Relaxed structures: P63/mmc Cr2AlC(0001) on P63mc CdSe(10-10)

9 cells of Cr2AlC(0001) on 2 of CdSe(10-10), with [11-20] along [1-21-3]; the film is strained by +2.2% and −3.9% in the plane and +0.4% along its normal. The learned potential PET-MAD placed the film on the substrate, for up to three pairs of terminations. DFT then relaxed up to 6 Å on each side of the interface, with the rest of the substrate held and the rest of the film rigid, and the same atoms of each slab alone.

The interface (18 Al, 18 C, 24 Cd, 36 Cr and 24 Se atoms), relaxed in r2SCAN+rVV10:
120
Lattice="4.3285 7.0487 0 -4.3285 7.0487 0 0 0 48" pbc="T T F"
Se -2.165 4.154 7.36
Se 2.163 4.154 7.36
Cd -2.161 6.536 8.197
Cd 2.167 6.535 8.197
Cd 0 3.524 8.709
Cd 0 10.572 8.709
Se 0.001 0.805 8.828
Se 0.001 7.853 8.828
Se -0.001 4.354 11.262
Cd 0.001 7.003 11.348
Se -0.001 11.402 11.262
Cd 0.001 14.052 11.348
Se -2.164 7.919 12.54
Se 2.164 7.919 12.54
Cd -2.164 10.571 12.54
Cd 2.164 10.571 12.54
Se -2.164 4.394 15.039
Se 2.164 4.394 15.039
Cd -2.164 7.047 15.039
Cd 2.164 7.047 15.039
Se 0 0.87 16.289
Cd 0 3.523 16.289
Se 0 7.919 16.289
Cd 0 10.571 16.289
Se 0 4.394 18.788
Cd 0 7.047 18.788
Se 0 11.443 18.788
Cd 0 14.096 18.788
Se -2.164 7.919 20.037
Se 2.164 7.919 20.037
Cd -2.164 10.571 20.037
Cd 2.164 10.571 20.037
Se -2.164 4.394 22.536
Se 2.164 4.394 22.536
Cd -2.164 7.047 22.536
Cd 2.164 7.047 22.536
Cd 0.001 3.475 23.618
Cd 0 10.293 23.605
Se 0.001 0.846 23.83
Se 0.001 7.732 23.945
Se -0.021 4.529 26.03
Cd 0.003 13.71 26.114
Se -0.019 11.136 26.2
Cd -2.025 3.822 27.615
Cd 1.985 3.834 27.617
Cd 0.003 6.597 27.655
Se -2.677 7.911 28.019
Se 2.689 7.911 28.018
Cr 0.006 0.15 29.822
Cr 0.008 4.781 29.928
Cr -1.459 7.157 29.947
Cr 1.473 7.157 29.947
Cr -2.818 9.457 29.942
Cr 2.83 9.457 29.942
Cr -2.891 4.752 30.012
Cr 2.905 4.751 30.009
Cr 0.008 9.526 30.015
C 0.007 1.652 30.951
C -1.428 4.019 30.984
C 1.442 4.019 30.985
C -2.877 6.362 30.993
C 0.007 6.354 30.974
C 2.89 6.361 30.993
C -1.425 8.705 31.028
C 1.439 8.704 31.028
C 0.007 11.073 31.054
Cr 0.007 3.221 32.038
Cr -1.434 5.589 32.075
Cr 1.448 5.589 32.075
Cr -2.901 7.936 32.09
Cr 0.007 7.918 32.094
Cr 2.915 7.936 32.09
Cr -1.44 10.284 32.104
Cr 1.455 10.284 32.105
Cr 0.006 12.68 32.069
Al 0.007 0.149 34.182
Al -1.424 2.497 34.179
Al 1.438 2.497 34.179
Al 0.007 4.841 34.164
Al -2.882 4.85 34.176
Al 2.896 4.85 34.176
Al -1.438 7.194 34.174
Al 1.452 7.194 34.174
Al 0.007 9.535 34.185
Cr 0.007 3.239 36.259
Cr -1.436 5.589 36.259
Cr 1.45 5.589 36.259
Cr -2.879 7.938 36.259
Cr 0.007 7.938 36.259
Cr 2.893 7.938 36.259
Cr -1.436 10.288 36.259
Cr 1.45 10.288 36.259
Cr 0.007 12.637 36.259
C 0.007 1.657 37.35
C -1.436 4.006 37.35
C 1.45 4.006 37.35
C -2.879 6.356 37.35
C 0.007 6.356 37.35
C 2.892 6.356 37.35
C -1.436 8.705 37.35
C 1.45 8.705 37.35
C 0.007 11.055 37.35
Cr 0.007 0.077 38.418
Cr -1.436 2.427 38.418
Cr 1.45 2.427 38.418
Cr -2.879 4.776 38.418
Cr 0.007 4.776 38.418
Cr 2.893 4.776 38.418
Cr -1.436 7.126 38.418
Cr 1.45 7.126 38.418
Cr 0.007 9.476 38.418
Al 0.006 3.196 40.592
Al -1.436 5.545 40.592
Al 1.449 5.545 40.592
Al -2.879 7.895 40.592
Al 0.006 7.895 40.592
Al 2.892 7.895 40.592
Al -1.436 10.244 40.592
Al 1.449 10.244 40.592
Al 0.006 12.594 40.592

The strained slab of P63/mmc Cr2AlC(0001) alone (18 Al, 18 C and 36 Cr atoms), relaxed in r2SCAN+rVV10:
72
Lattice="4.3285 7.0487 0 -4.3285 7.0487 0 0 0 24" pbc="T T F"
Cr 0.008 0.085 6.718
Cr -1.435 2.434 6.718
Cr 1.451 2.434 6.718
Cr -2.878 4.784 6.718
Cr 0.008 4.784 6.718
Cr 2.894 4.784 6.718
Cr -1.435 7.134 6.718
Cr 1.451 7.134 6.718
Cr 0.008 9.483 6.718
C 0.008 1.668 7.736
C -1.435 4.017 7.736
C 1.451 4.017 7.736
C -2.878 6.367 7.736
C 0.008 6.367 7.736
C 2.894 6.367 7.736
C -1.435 8.716 7.736
C 1.451 8.716 7.736
C 0.008 11.066 7.736
Cr 0.008 3.243 8.831
Cr -1.435 5.593 8.831
Cr 1.451 5.593 8.831
Cr -2.878 7.942 8.831
Cr 0.008 7.942 8.831
Cr 2.894 7.942 8.831
Cr -1.435 10.292 8.831
Cr 1.451 10.292 8.831
Cr 0.008 12.641 8.831
Al 0.008 0.149 10.925
Al -1.435 2.499 10.925
Al 1.451 2.499 10.925
Al -2.878 4.849 10.925
Al 0.008 4.848 10.925
Al 2.894 4.848 10.925
Al -1.435 7.198 10.925
Al 1.451 7.198 10.925
Al 0.008 9.548 10.925
Cr 0.008 3.241 13.008
Cr -1.435 5.59 13.008
Cr 1.451 5.59 13.008
Cr -2.878 7.94 13.008
Cr 0.008 7.94 13.008
Cr 2.894 7.94 13.008
Cr -1.435 10.29 13.008
Cr 1.451 10.29 13.008
Cr 0.008 12.639 13.008
C 0.008 1.658 14.098
C -1.435 4.008 14.098
C 1.451 4.008 14.098
C -2.878 6.357 14.098
C 0.008 6.357 14.098
C 2.893 6.357 14.098
C -1.435 8.707 14.098
C 1.451 8.707 14.098
C 0.008 11.056 14.098
Cr 0.008 0.079 15.166
Cr -1.435 2.428 15.166
Cr 1.451 2.428 15.166
Cr -2.878 4.778 15.166
Cr 0.008 4.778 15.166
Cr 2.893 4.778 15.166
Cr -1.435 7.128 15.166
Cr 1.451 7.128 15.166
Cr 0.008 9.477 15.166
Al 0.007 3.197 17.341
Al -1.435 5.547 17.341
Al 1.45 5.547 17.341
Al -2.878 7.896 17.341
Al 0.007 7.896 17.341
Al 2.893 7.896 17.341
Al -1.435 10.246 17.341
Al 1.45 10.246 17.341
Al 0.007 12.596 17.341

The interface (18 Al, 18 C, 24 Cd, 36 Cr and 24 Se atoms), relaxed in r2SCAN+rVV10:
120
Lattice="4.3285 7.0487 0 -4.3285 7.0487 0 0 0 48" pbc="T T F"
Se -2.165 4.154 7.375
Se 2.163 4.154 7.375
Cd -2.161 6.536 8.212
Cd 2.167 6.535 8.212
Cd 0 3.524 8.724
Cd 0 10.572 8.724
Se 0.001 0.805 8.843
Se 0.001 7.853 8.843
Se -0.001 4.354 11.277
Se -0.001 11.402 11.277
Cd 0.001 7.003 11.363
Cd 0.001 14.052 11.363
Se -2.164 7.919 12.555
Se 2.164 7.919 12.555
Cd -2.164 10.571 12.555
Cd 2.164 10.571 12.555
Se -2.164 4.394 15.054
Se 2.164 4.394 15.054
Cd -2.164 7.047 15.054
Cd 2.164 7.047 15.054
Se 0 0.87 16.304
Cd 0 3.523 16.304
Se 0 7.919 16.304
Cd 0 10.571 16.304
Se 0 4.394 18.803
Cd 0 7.047 18.803
Se 0 11.443 18.803
Cd 0 14.096 18.803
Se -2.164 7.919 20.052
Se 2.164 7.919 20.052
Cd -2.164 10.571 20.052
Cd 2.164 10.571 20.052
Se -2.164 4.394 22.551
Se 2.164 4.394 22.551
Cd -2.164 7.047 22.551
Cd 2.164 7.047 22.551
Cd -0.003 3.485 23.733
Cd 0.002 10.534 23.734
Se -0.008 0.845 23.835
Se 0.009 7.893 23.833
Se 0.049 4.353 26.2
Se -0.015 11.405 26.201
Cd 0.062 6.979 26.327
Cd -0.03 14.03 26.33
Se -2.147 7.937 27.542
Cd 2.183 3.656 27.708
Cd -2.145 4.117 27.7
Se 2.175 7.949 27.868
Al -0.667 5.141 30.04
Al -2.132 7.453 29.982
Al 0.73 12.188 30.041
Al 2.195 5.052 30.099
Al 0.76 7.478 30.064
Al 3.63 7.481 30.066
Al 0.724 2.851 30.153
Al -0.664 9.9 30.153
Al 2.198 9.919 30.171
Cr -0.688 3.579 32.15
Cr -2.133 5.906 32.087
Cr 0.774 5.901 32.122
Cr 3.619 5.901 32.122
Cr -3.567 8.248 32.09
Cr -0.697 8.247 32.089
Cr 2.196 8.262 32.091
Cr 0.752 10.627 32.149
Cr -2.133 10.605 32.17
C -0.688 1.983 33.185
C -2.132 4.343 33.215
C 0.756 4.335 33.232
C -3.578 6.68 33.181
C -0.686 6.68 33.181
C 2.196 6.689 33.199
C -2.132 9.022 33.198
C 0.752 9.031 33.185
C -0.692 11.384 33.231
Cr 0.75 2.744 34.282
Cr -0.689 5.117 34.28
Cr 2.196 5.116 34.298
Cr -2.132 7.452 34.262
Cr 0.75 7.461 34.266
Cr 3.642 7.461 34.266
Cr -0.686 9.793 34.282
Cr 2.196 9.804 34.274
Cr 0.753 12.165 34.28
Al -0.69 3.505 36.358
Al -2.133 5.854 36.358
Al 0.753 5.854 36.358
Al -3.575 8.204 36.358
Al -0.69 8.204 36.358
Al 2.196 8.204 36.358
Al -2.133 10.553 36.358
Al 0.753 10.553 36.358
Al -0.69 12.903 36.358
Cr 0.756 2.739 38.465
Cr -0.687 5.089 38.465
Cr 2.199 5.089 38.465
Cr -2.13 7.438 38.465
Cr 0.756 7.438 38.465
Cr 3.641 7.438 38.465
Cr -0.687 9.788 38.465
Cr 2.199 9.788 38.465
Cr 0.756 12.137 38.465
C -0.689 1.971 39.571
C -2.132 4.32 39.571
C 0.754 4.32 39.571
C -3.574 6.67 39.571
C -0.689 6.67 39.571
C 2.197 6.67 39.571
C -2.132 9.02 39.571
C 0.754 9.02 39.571
C -0.689 11.369 39.571
Cr -0.688 3.553 40.604
Cr -2.131 5.902 40.604
Cr 0.754 5.902 40.604
Cr -3.574 8.252 40.604
Cr -0.688 8.252 40.604
Cr 2.197 8.252 40.604
Cr -2.131 10.602 40.604
Cr 0.754 10.602 40.604
Cr -0.688 12.951 40.604

The strained slab of P63/mmc Cr2AlC(0001) alone (18 Al, 18 C and 36 Cr atoms), relaxed in r2SCAN+rVV10:
72
Lattice="4.3285 7.0487 0 -4.3285 7.0487 0 0 0 24" pbc="T T F"
Al 0.755 2.797 6.778
Al -0.688 5.146 6.778
Al 2.198 5.146 6.778
Al -2.131 7.496 6.778
Al 0.755 7.496 6.778
Al 3.64 7.496 6.778
Al -0.688 9.845 6.778
Al 2.198 9.845 6.778
Al 0.755 12.195 6.778
Cr -0.688 3.576 8.861
Cr -2.131 5.926 8.861
Cr 0.754 5.926 8.861
Cr -3.574 8.275 8.861
Cr -0.688 8.275 8.861
Cr 2.197 8.275 8.861
Cr -2.131 10.625 8.861
Cr 0.755 10.625 8.861
Cr -0.688 12.974 8.861
C -0.688 1.998 9.938
C -2.131 4.348 9.938
C 0.754 4.348 9.938
C -3.574 6.697 9.938
C -0.688 6.697 9.938
C 2.197 6.697 9.938
C -2.131 9.047 9.938
C 0.754 9.047 9.938
C -0.688 11.396 9.938
Cr 0.754 2.771 11.014
Cr -0.688 5.121 11.014
Cr 2.197 5.12 11.014
Cr -2.131 7.47 11.014
Cr 0.755 7.47 11.014
Cr 3.64 7.47 11.014
Cr -0.688 9.82 11.014
Cr 2.197 9.82 11.014
Cr 0.755 12.169 11.014
Al -0.689 3.517 13.097
Al -2.132 5.867 13.097
Al 0.754 5.867 13.097
Al -3.575 8.217 13.097
Al -0.689 8.217 13.097
Al 2.197 8.216 13.097
Al -2.132 10.566 13.097
Al 0.754 10.566 13.097
Al -0.689 12.916 13.097
Cr 0.757 2.752 15.205
Cr -0.686 5.101 15.205
Cr 2.199 5.101 15.205
Cr -2.129 7.451 15.205
Cr 0.757 7.451 15.205
Cr 3.642 7.451 15.205
Cr -0.686 9.801 15.205
Cr 2.199 9.8 15.205
Cr 0.757 12.15 15.205
C -0.688 1.984 16.311
C -2.131 4.333 16.311
C 0.755 4.333 16.311
C -3.574 6.683 16.311
C -0.688 6.683 16.311
C 2.198 6.683 16.311
C -2.131 9.032 16.311
C 0.755 9.032 16.311
C -0.688 11.382 16.311
Cr -0.687 3.566 17.344
Cr -2.13 5.915 17.344
Cr 0.755 5.915 17.344
Cr -3.573 8.265 17.344
Cr -0.688 8.265 17.344
Cr 2.198 8.265 17.344
Cr -2.13 10.614 17.344
Cr 0.755 10.614 17.344
Cr -0.687 12.964 17.344
